Relaxed point defects in LiSi2N3 (Cmc21)

Each is one defect in a periodic cell, named by the atoms that it adds and removes. Nearby atoms may have rearranged, and its site needn't be the most stable one. Unless it was free, the lattice is the bulk crystal's, which may come from another functional.

One interstitial H atom (HLi4N12Si8, net moment 1 μB), relaxed in LDA with the lattice free:
25
Lattice="0.0002 -5.2541 -0.0067 4.5751 2.6208 -4.7694 0.0006 -5.2419 9.5392" pbc="T T T"
Si 3.055 -1.754 -2.305
N 1.795 -4.498 -0.57
N 2.768 -1.863 -0.58
Li 0.005 -3.464 0.076
Si 3.059 -3.462 0.066
Si 1.541 -0.839 0.123
N 1.827 -5.978 1.831
N 2.763 -3.336 1.783
N 0.005 -3.788 2.093
Li 0.005 -1.766 2.417
Si 1.53 -4.374 2.465
Si 3.119 -1.76 2.478
N 2.791 -7.119 4.2
N 1.817 -4.484 4.189
N 0.005 -6.669 4.445
Li 0.005 -3.427 4.741
Si 1.527 -6.083 4.836
Si 3.044 -3.46 4.893
N 2.759 -8.599 6.6
N 1.824 -5.956 6.552
N 0.005 -8.931 6.752
Li 0.005 -7.012 7.081
Si 1.466 -4.382 7.248
H 0.007 -5.497 7.984
N 0.005 -6.706 9.329
